Relaxed surfaces of Zn3Ni7 (Cmmm)

Miller indices refer to the conventional cell with roughly a = 3.6 Å, b = 18.0 Å, c = 3.5 Å. A slab's termination, or an adsorbate's site, needn't be the most stable one. Unless it was free, the lattice is the bulk crystal's, which may come from another functional.

A (010) slab (7 Ni and 3 Zn atoms, net moment 2.7 μB), relaxed in RPBE:
10
Lattice="3.5499 0 0 0 3.6814 0 0 0 21.2554" pbc="T T F"
Zn 0 1.841 6.945
Ni 1.775 0 7.137
Ni 0 0 8.811
Ni 1.775 1.841 8.807
Ni 1.775 0 10.628
Zn 0 1.841 10.628
Ni 0 0 12.444
Ni 1.775 1.841 12.449
Ni 1.775 0 14.118
Zn 0 1.841 14.31

A (010) slab with H added as an adsorbate (1 H, 28 Ni and 12 Zn atoms, net moment 10.1 μB), relaxed in RPBE with the first 24 atoms held:
41
Lattice="0 7.3629 0 -7.0998 -3.6814 0 0 0 21.2554" pbc="T T F"
Zn -3.55 -1.841 5.695
Zn -3.55 1.841 5.695
Zn 0 1.841 5.695
Zn 0 5.522 5.695
Ni -5.325 0 5.887
Ni -1.775 0 5.887
Ni -5.325 3.681 5.887
Ni -1.775 3.681 5.887
Ni -5.325 -1.841 7.557
Ni -3.55 0 7.561
Ni 0 0 7.561
Ni -5.325 1.841 7.557
Ni -1.775 1.841 7.557
Ni -3.55 3.681 7.561
Ni 0 3.681 7.561
Ni -1.775 5.522 7.557
Zn -3.55 -1.841 9.378
Ni -5.325 0 9.378
Ni -1.775 0 9.378
Zn -3.55 1.841 9.378
Zn 0 1.841 9.378
Ni -5.325 3.681 9.378
Ni -1.775 3.681 9.378
Zn 0 5.522 9.378
Ni 0 0 11.109
Ni -5.325 -1.839 11.198
Ni -3.491 0 11.233
Ni -5.325 1.839 11.198
Ni -1.774 1.842 11.198
Ni -3.609 3.681 11.233
Ni 0 3.681 11.18
Ni -1.774 5.521 11.198
Ni -5.291 0 12.856
Ni -1.592 0 12.938
Ni -5.507 3.681 12.938
Ni -1.809 3.681 12.856
Zn -3.55 -1.841 13.046
Zn -3.55 1.841 13.046
Zn 0 1.963 13.075
Zn 0 5.399 13.075
H 0 0 13.667

A (010) slab with H added as an adsorbate (1 H, 28 Ni and 12 Zn atoms, net moment 10.3 μB), relaxed in RPBE with the first 24 atoms held:
41
Lattice="0 7.3629 0 -7.0998 -3.6814 0 0 0 21.2554" pbc="T T F"
Zn -3.55 -1.841 5.695
Zn -3.55 1.841 5.695
Zn 0 1.841 5.695
Zn 0 5.522 5.695
Ni -5.325 0 5.887
Ni -1.775 0 5.887
Ni -5.325 3.681 5.887
Ni -1.775 3.681 5.887
Ni -5.325 -1.841 7.557
Ni -3.55 0 7.561
Ni 0 0 7.561
Ni -5.325 1.841 7.557
Ni -1.775 1.841 7.557
Ni -3.55 3.681 7.561
Ni 0 3.681 7.561
Ni -1.775 5.522 7.557
Zn -3.55 -1.841 9.378
Ni -5.325 0 9.378
Ni -1.775 0 9.378
Zn -3.55 1.841 9.378
Zn 0 1.841 9.378
Ni -5.325 3.681 9.378
Ni -1.775 3.681 9.378
Zn 0 5.522 9.378
Ni -5.327 -1.836 11.183
Ni -3.558 -0.01 11.199
Ni -1.776 1.835 11.194
Ni -5.32 1.863 11.199
Ni -7.073 3.685 11.208
Ni -3.542 3.68 11.175
Ni -0.003 3.684 11.185
Ni -1.779 5.521 11.208
Ni -5.351 0.022 12.857
Ni -1.779 0.001 12.868
Ni -1.747 3.668 12.86
Zn -7.096 -1.858 13.048
Zn -3.552 1.828 13.048
Ni -5.255 3.721 12.96
Zn -3.548 -1.822 13.073
Zn -7.089 1.871 13.052
H -4.438 4.356 14.14

A (010) slab with Cl added as an adsorbate (1 Cl, 28 Ni and 12 Zn atoms, net moment 11.1 μB), relaxed in RPBE with the first 24 atoms held:
41
Lattice="0 7.3629 0 -7.0998 -3.6814 0 0 0 21.2554" pbc="T T F"
Zn -3.55 -1.841 5.695
Zn -3.55 1.841 5.695
Zn 0 1.841 5.695
Zn 0 5.522 5.695
Ni -5.325 0 5.887
Ni -1.775 0 5.887
Ni -5.325 3.681 5.887
Ni -1.775 3.681 5.887
Ni -5.325 -1.841 7.557
Ni -3.55 0 7.561
Ni 0 0 7.561
Ni -5.325 1.841 7.557
Ni -1.775 1.841 7.557
Ni -3.55 3.681 7.561
Ni 0 3.681 7.561
Ni -1.775 5.522 7.557
Zn -3.55 -1.841 9.378
Ni -5.325 0 9.378
Ni -1.775 0 9.378
Zn -3.55 1.841 9.378
Zn 0 1.841 9.378
Ni -5.325 3.681 9.378
Ni -1.775 3.681 9.378
Zn 0 5.522 9.378
Ni -5.322 -1.854 11.198
Ni -3.488 0 11.223
Ni 0 0 11.186
Ni -1.778 1.827 11.198
Ni -5.322 1.854 11.198
Ni -3.612 3.681 11.223
Ni 0 3.681 11.171
Ni -1.778 5.535 11.198
Ni -5.29 0 12.835
Ni -1.81 3.681 12.835
Ni -1.741 0 12.985
Zn 0 1.937 13.018
Ni -5.359 3.681 12.985
Zn 0 5.426 13.018
Zn -3.55 -1.841 13.058
Zn -3.55 1.841 13.058
Cl 0 0 14.807

A (010) slab with Cl added as an adsorbate (1 Cl, 28 Ni and 12 Zn atoms, net moment 11.2 μB), relaxed in RPBE with the first 24 atoms held:
41
Lattice="0 7.3629 0 -7.0998 -3.6814 0 0 0 21.2554" pbc="T T F"
Zn -3.55 -1.841 5.695
Zn -3.55 1.841 5.695
Zn 0 1.841 5.695
Zn 0 5.522 5.695
Ni -5.325 0 5.887
Ni -1.775 0 5.887
Ni -5.325 3.681 5.887
Ni -1.775 3.681 5.887
Ni -5.325 -1.841 7.557
Ni -3.55 0 7.561
Ni 0 0 7.561
Ni -5.325 1.841 7.557
Ni -1.775 1.841 7.557
Ni -3.55 3.681 7.561
Ni 0 3.681 7.561
Ni -1.775 5.522 7.557
Zn -3.55 -1.841 9.378
Ni -5.325 0 9.378
Ni -1.775 0 9.378
Zn -3.55 1.841 9.378
Zn 0 1.841 9.378
Ni -5.325 3.681 9.378
Ni -1.775 3.681 9.378
Zn 0 5.522 9.378
Ni -5.325 -1.875 11.205
Ni -7.088 0 11.18
Ni -3.562 0 11.18
Ni -1.775 1.841 11.192
Ni -5.325 1.875 11.205
Ni -7.064 3.681 11.211
Ni -3.586 3.681 11.211
Ni -1.775 5.522 11.192
Ni -5.325 0 12.836
Ni -1.793 0 12.844
Ni -1.757 3.681 12.844
Zn -3.541 -1.832 13.047
Zn -3.541 1.832 13.047
Zn -0.009 1.849 13.047
Zn -0.009 5.514 13.047
Ni -5.325 3.681 13.08
Cl -5.325 3.681 15.267
